Relaxed structures: P-3m1 La2O3(0001) on Pmn21 AgCd2GaS4(010)

4 cells of La2O3(0001) on 1 of AgCd2GaS4(010), with [1-100] along [001]; the film is strained by +3.7% and −2.8% in the plane and −0.2% along its normal. The learned potential PET-MAD placed the film on the substrate, for up to three pairs of terminations. DFT then relaxed up to 6 Å on each side of the interface, with the rest of the substrate held and the rest of the film rigid, and the same atoms of each slab alone.

The interface (8 Ag, 16 Cd, 8 Ga, 24 La, 36 O and 32 S atoms), relaxed in r2SCAN+rVV10:
124
Lattice="6.6091 0 0 0 8.1352 0 0 0 57.6" pbc="T T F"
S 6.037 2.192 6.851
S 6.035 5.959 6.862
Cd 3.757 2.042 7.627
Cd 3.752 6.091 7.635
Ga 0.026 4.073 7.931
S 2.34 4.066 7.905
Ag 6.53 0.011 8.056
S 2.523 0.002 8.366
S 5.902 4.068 10.153
Ag 3.346 4.065 10.265
Ga 3.315 0 10.504
S 5.591 0 10.486
S 2.567 1.896 11.483
Cd 0.03 2.056 11.491
Cd 0.03 6.079 11.491
S 2.567 6.239 11.483
Cd 3.335 2.011 13.906
S 5.872 2.171 13.914
S 5.872 5.964 13.914
Cd 3.335 6.124 13.906
Ga 0.011 4.068 14.936
S 2.287 4.068 14.923
Ag 0.008 0 15.037
S 2.542 0 15.221
S 5.847 4.068 17.078
Ag 3.312 4.068 17.262
Ga 3.316 0 17.364
S 5.591 0 17.376
S 2.567 1.896 18.386
Cd 0.03 2.056 18.393
Cd 0.03 6.079 18.393
S 2.567 6.239 18.386
Cd 3.335 2.011 20.808
S 5.872 2.171 20.816
S 5.872 5.964 20.816
Cd 3.335 6.124 20.808
Ga 0.011 4.068 21.838
S 2.287 4.068 21.826
Ag 0.008 0 21.94
S 2.542 0 22.124
S 5.847 4.068 23.98
Ag 3.312 4.068 24.164
Ga 3.316 0 24.266
S 5.591 0 24.278
S 2.567 1.896 25.288
Cd 0.03 2.056 25.296
Cd 0.03 6.079 25.296
S 2.567 6.239 25.288
Cd 3.326 2.021 27.711
S 5.862 2.162 27.707
S 5.862 5.962 27.707
Cd 3.327 6.104 27.71
Ga 0.005 4.062 28.709
S 2.281 4.063 28.751
Ag 0.011 8.13 28.837
S 2.544 8.13 28.995
S 5.813 4.06 30.849
Ga 3.281 8.127 31.147
Ag 3.241 4.059 31.152
S 5.582 8.127 31.188
Cd 0.168 2.051 31.991
Cd 0.168 6.069 31.992
S 2.684 1.857 32.266
S 2.684 6.263 32.265
O 6.158 2.048 34.124
O 6.158 6.069 34.125
O 2.669 4.059 34.54
La 5.07 8.127 34.779
La 4.967 4.058 34.92
La 1.724 2.085 35.151
La 1.724 6.031 35.151
O 2.819 8.126 35.295
O 0.414 4.057 36.444
O 0.147 8.126 36.407
O 3.999 2.327 36.468
O 3.999 5.789 36.469
La 2.667 8.125 37.921
La 5.913 2.029 37.968
La 2.725 4.058 37.973
La 5.912 6.086 37.968
O 1.634 1.998 38.507
O 1.634 6.118 38.506
O 4.846 8.125 38.649
O 4.926 4.058 38.727
O 5.919 2.024 40.414
O 2.615 4.058 40.414
O 5.919 6.091 40.414
O 2.615 8.125 40.414
La 1.585 2.024 41.065
La 4.89 4.058 41.065
La 1.585 6.091 41.065
La 4.89 8.125 41.065
O 3.741 2.022 42.554
O 0.436 4.056 42.554
O 3.741 6.09 42.554
O 0.436 8.123 42.554
La 5.894 2.024 44.045
La 2.589 4.058 44.045
La 5.894 6.092 44.045
La 2.589 8.126 44.045
O 1.561 2.023 44.698
O 4.866 4.057 44.698
O 1.561 6.091 44.698
O 4.866 8.125 44.698
O 5.871 2.025 46.46
O 2.567 4.058 46.46
O 5.871 6.092 46.46
O 2.567 8.126 46.46
La 1.541 2.023 47.127
La 4.845 4.057 47.127
La 1.541 6.091 47.127
La 4.845 8.124 47.127
O 3.644 2.027 48.617
O 0.339 4.061 48.617
O 3.644 6.095 48.617
O 0.339 8.129 48.617
La 5.654 2.023 50.17
La 2.349 4.057 50.17
La 5.654 6.091 50.17
La 2.349 8.125 50.17
O 1.326 2.022 50.779
O 4.631 4.056 50.779
O 1.326 6.09 50.779
O 4.631 8.124 50.779

The strained slab of P-3m1 La2O3(0001) alone (24 La and 36 O atoms), relaxed in r2SCAN+rVV10:
60
Lattice="6.6091 0 0 0 8.1352 0 0 0 30.24" pbc="T T F"
O 2.828 4.052 6.976
O 6.129 2.021 7.051
O 6.128 6.095 7.052
O 2.817 8.12 7.14
La 1.784 2.055 7.644
La 1.784 6.043 7.645
La 5.111 8.128 7.635
La 5.069 4.06 7.653
O 0.592 4.064 9.116
O 0.471 -0.001 9.204
O 3.839 2.102 9.162
O 3.84 5.987 9.159
La 5.947 2.01 10.645
La 2.664 4.057 10.649
La 5.947 6.096 10.646
La 2.623 8.126 10.639
O 1.607 2.014 11.296
O 4.939 4.055 11.307
O 1.608 6.099 11.294
O 4.886 8.121 11.289
O 5.915 2.022 13.081
O 2.61 4.055 13.081
O 5.915 6.089 13.081
O 2.61 8.123 13.081
La 1.581 2.022 13.732
La 4.885 4.056 13.732
La 1.581 6.089 13.732
La 4.885 8.123 13.732
O 3.736 2.02 15.222
O 0.431 4.053 15.222
O 3.736 6.087 15.222
O 0.431 8.121 15.222
La 5.889 2.022 16.713
La 2.584 4.056 16.713
La 5.889 6.09 16.713
La 2.584 8.123 16.713
O 1.556 2.021 17.366
O 4.861 4.055 17.366
O 1.556 6.089 17.366
O 4.861 8.122 17.366
O 5.867 2.022 19.127
O 2.562 4.056 19.127
O 5.867 6.09 19.127
O 2.562 8.124 19.127
La 1.536 2.021 19.795
La 4.84 4.055 19.795
La 1.536 6.088 19.795
La 4.84 8.122 19.795
O 3.639 2.025 21.285
O 0.335 4.059 21.285
O 3.639 6.093 21.285
O 0.335 8.127 21.285
La 5.649 2.021 22.837
La 2.344 4.055 22.837
La 5.649 6.089 22.837
La 2.344 8.123 22.837
O 1.321 2.02 23.447
O 4.626 4.054 23.447
O 1.321 6.088 23.447
O 4.626 8.121 23.447
